Relaxed structures: P63/mmc Ru(10-10) on P6/mmm YSi2(10-11)

4 cells of Ru(10-10) on 2 of YSi2(10-11), with [0001] along [1-210]; the film is strained by −1.6% and −4.7% in the plane and +2.2% along its normal. The learned potential PET-MAD placed the film on the substrate, for up to three pairs of terminations. DFT then relaxed up to 6 Å on each side of the interface, with the rest of the substrate held and the rest of the film rigid, and the same atoms of each slab alone.

The interface (Ru40Si20Y10), relaxed in r2SCAN+rVV10:
70
Lattice="4.0667 0 0 0 10.622 0 0 0 38.4" pbc="T T F"
Si 2.034 3.542 7.418
Si 0 8.853 7.418
Y 4.061 1.392 8.128
Y 2.027 6.703 8.128
Si 0.002 4.451 8.237
Si 2.035 9.762 8.237
Si 2.034 0.495 10.192
Si 0.001 5.806 10.192
Y 2.036 3.59 10.604
Y 0.003 8.901 10.604
Si 0.003 1.317 11.04
Si 2.037 6.628 11.04
Si 0 2.906 12.777
Si 2.033 8.217 12.777
Y 2.033 0.64 13.216
Y 0 5.951 13.216
Si 2.033 3.685 13.656
Si 0 8.996 13.656
Si 2.029 5.273 15.35
Si 4.063 10.539 15.441
Y 2.03 8.324 15.738
Y 4.063 2.992 15.905
Si 4.061 6.199 16.329
Si 2.029 0.775 16.426
Y 2.026 5.246 18.174
Si 2.025 2.253 18.366
Y 4.058 10.527 18.609
Si 2.025 8.275 18.65
Si 4.058 3.427 19.428
Si 4.058 7.119 19.438
Ru 2.023 1.375 20.583
Ru 2.024 6.718 20.694
Ru 2.023 9.395 20.73
Ru 2.023 4.037 20.753
Ru 4.057 0.084 21.618
Ru 4.057 5.383 21.634
Ru 4.057 8.055 21.647
Ru 4.057 2.676 21.655
Ru 2.023 0.086 23.185
Ru 2.023 2.711 23.188
Ru 2.023 5.382 23.162
Ru 2.023 8.052 23.17
Ru 4.057 4.057 23.948
Ru 4.057 6.713 23.939
Ru 4.057 1.394 23.992
Ru 4.057 9.376 23.979
Ru 2.023 4.054 25.541
Ru 2.023 6.713 25.533
Ru 2.023 9.365 25.55
Ru 2.023 1.407 25.559
Ru 4.057 0.074 26.368
Ru 4.057 2.729 26.368
Ru 4.057 5.385 26.368
Ru 4.057 8.04 26.368
Ru 2.023 0.071 27.942
Ru 2.023 2.726 27.942
Ru 2.023 5.382 27.942
Ru 2.023 8.037 27.942
Ru 4.056 1.399 28.747
Ru 4.056 4.054 28.747
Ru 4.056 6.71 28.747
Ru 4.056 9.366 28.747
Ru 2.023 1.398 30.288
Ru 2.023 4.054 30.288
Ru 2.023 6.709 30.288
Ru 2.023 9.365 30.288
Ru 4.053 0.071 31.041
Ru 4.053 2.727 31.041
Ru 4.053 5.382 31.041
Ru 4.053 8.037 31.041

The strained slab of P63/mmc Ru(10-10) alone (Ru40), relaxed in r2SCAN+rVV10:
40
Lattice="4.0667 0 0 0 10.622 0 0 0 24" pbc="T T F"
Ru 2.022 1.387 6.86
Ru 2.022 4.043 6.86
Ru 2.022 6.698 6.86
Ru 2.022 9.354 6.86
Ru 4.056 0.06 7.642
Ru 4.056 2.715 7.642
Ru 4.056 5.371 7.642
Ru 4.056 8.026 7.642
Ru 2.022 0.059 9.196
Ru 2.022 2.715 9.196
Ru 2.022 5.37 9.196
Ru 2.022 8.026 9.196
Ru 4.055 1.387 10.011
Ru 4.055 4.043 10.011
Ru 4.055 6.698 10.011
Ru 4.055 9.354 10.011
Ru 2.022 1.387 11.591
Ru 2.022 4.043 11.591
Ru 2.022 6.698 11.592
Ru 2.022 9.354 11.591
Ru 4.056 0.06 12.405
Ru 4.056 2.716 12.405
Ru 4.056 5.371 12.405
Ru 4.056 8.027 12.405
Ru 2.022 0.057 13.98
Ru 2.022 2.713 13.98
Ru 2.022 5.368 13.98
Ru 2.022 8.024 13.98
Ru 4.055 1.385 14.785
Ru 4.055 4.041 14.785
Ru 4.055 6.696 14.785
Ru 4.055 9.352 14.785
Ru 2.022 1.385 16.325
Ru 2.022 4.04 16.325
Ru 2.022 6.696 16.325
Ru 2.022 9.351 16.325
Ru 4.052 0.057 17.078
Ru 4.052 2.713 17.078
Ru 4.052 5.368 17.078
Ru 4.052 8.024 17.078
